Relaxed point defects in Zn3BeO4 (I-42m)

Each is one defect in a periodic cell, named by the atoms that it adds and removes. Nearby atoms may have rearranged, and its site needn't be the most stable one. Unless it was free, the lattice is the bulk crystal's, which may come from another functional.

One interstitial Na atom (Be10NaO40Zn30, charge +1), loosely relaxed in r2SCAN:
81
Lattice="-4.3749 0 8.6165 -8.7497 4.3749 0 -6.5623 -6.5623 -4.3083" pbc="T T T"
Zn -15.155 -2.046 -4.21
O -7.788 -5.339 -3.296
O -9.686 -3.412 -3.326
Zn -13.062 -2.192 -2.161
Zn -10.845 0.017 -2.212
Zn -10.924 -4.374 -2.145
Zn -6.573 -4.337 -2.136
Zn -8.746 -2.174 -2.135
O -11.473 1.615 -1.368
O -14.515 -1.416 -1.099
O -9.948 -5.588 -0.957
O -7.5 1.219 -0.958
O -11.882 -3.143 -0.942
O -7.518 -3.138 -0.93
O -5.571 -1.27 -0.933
O -9.99 -1.213 -0.941
Be -10.705 2.394 -0.164
Be -15.463 -2.352 -0.078
Zn -8.751 -4.361 0.007
Be -10.947 -2.186 0.009
Be -6.547 -2.213 0.02
Zn -8.712 -0.015 -0.008
Zn -4.361 0.006 -0.006
Be -6.544 2.183 0.002
Na -12.243 0.88 0.365
Zn -13.874 -0.756 0.529
O -3.133 -1.271 0.907
O -9.989 1.224 0.896
O -5.607 -3.244 1.02
O -14.357 -3.118 0.96
O -9.962 -3.11 0.984
O -16.215 -1.22 0.956
O -11.98 -1.248 1.004
O -7.482 -1.235 0.978
O -5.575 1.228 0.961
O -7.474 3.138 0.976
Zn -2.216 -0.024 2.134
Zn -8.762 2.195 2.099
Zn -10.877 -4.385 2.16
Zn -17.485 -2.197 2.157
Zn -8.713 -2.174 2.168
Zn -4.421 -2.117 2.241
Zn -10.835 -0.06 2.203
Zn -6.568 0.039 2.159
Zn -13.078 -2.341 2.311
Zn -15.421 0.024 2.345
O -9.599 -5.267 3.346
O -16.528 -3.416 3.345
O -14.078 -1.001 3.337
O -12.156 0.919 3.258
O -7.807 1.005 3.326
O -9.82 3.299 3.331
O -12.08 -3.48 3.427
O -9.665 -0.973 3.389
O -5.337 -0.896 3.374
O -7.78 -3.316 3.459
Zn -15.31 -2.224 4.336
Be -13.084 -0.014 4.275
Be -4.35 0.044 4.322
Be -8.724 0.05 4.318
Zn -11.011 2.115 4.337
Zn -6.559 2.187 4.295
Be -13.102 -4.403 4.359
Be -8.709 -4.332 4.364
Zn -10.887 -2.199 4.363
Zn -6.521 -2.111 4.43
O -13.976 0.978 5.198
O -9.679 -3.416 5.331
O -12.141 -0.971 5.264
O -16.495 -0.949 5.284
O -7.757 -0.837 5.265
O -9.724 0.961 5.284
O -5.302 1.012 5.264
O -12.147 3.44 5.264
Zn -8.703 -2.122 6.425
Zn -10.918 -0.03 6.492
Zn -6.506 0.045 6.482
Zn -13.097 2.201 6.469
Zn -8.75 2.164 6.474
O -5.363 -1.008 7.675
O -7.504 1.247 7.674
